Relaxed surfaces of TiGa5Ru4 (Cmmm)

Miller indices refer to the conventional cell with roughly a = 15.1 Å, b = 4.4 Å, c = 4.4 Å. A slab's termination, or an adsorbate's site, needn't be the most stable one. Unless it was free, the lattice is the bulk crystal's, which may come from another functional.

A (100) slab with NH3 added as an adsorbate (Ga20H3NRu16Ti4), relaxed in RPBE with the first 20 atoms held:
44
Lattice="4.4656 4.4652 0 -4.4656 4.4652 0 0 0 27.773" pbc="T T F"
Ga 0 2.233 6.159
Ga -2.233 4.465 6.181
Ga 2.233 4.465 6.181
Ga 0 6.698 6.159
Ru 0 0 7.406
Ru -2.233 2.233 7.395
Ru 2.233 2.233 7.395
Ru 0 4.465 7.406
Ga 0 2.233 8.999
Ti -2.233 4.465 9.015
Ti 2.233 4.465 9.015
Ga 0 6.698 8.999
Ru 0 0 10.544
Ru -2.233 2.233 10.538
Ru 2.233 2.233 10.538
Ru 0 4.465 10.544
Ga 0 2.233 11.858
Ga -2.233 4.465 11.86
Ga 2.233 4.465 11.86
Ga 0 6.698 11.858
Ga 0 0 13.411
Ga -2.233 2.233 13.407
Ga 2.233 2.233 13.421
Ga 0 4.465 13.411
Ru -0.005 2.233 14.732
Ru -2.233 4.459 14.726
Ru 2.233 4.471 14.726
Ru 0.006 6.698 14.732
Ti 0 0 16.258
Ga -2.233 2.233 16.281
Ga 2.233 2.233 16.276
Ti 0 4.465 16.258
Ru -0.002 2.233 17.872
Ru -2.234 4.464 17.863
Ru 2.232 4.466 17.863
Ru 0 6.698 17.872
Ga -4.465 4.464 19.082
Ga 0 4.466 19.082
Ga -2.23 6.698 19.143
Ga 2.231 6.698 19.137
N 2.176 2.233 21.403
H 1.199 2.233 21.702
H 2.637 3.065 21.775
H -1.828 5.865 21.775
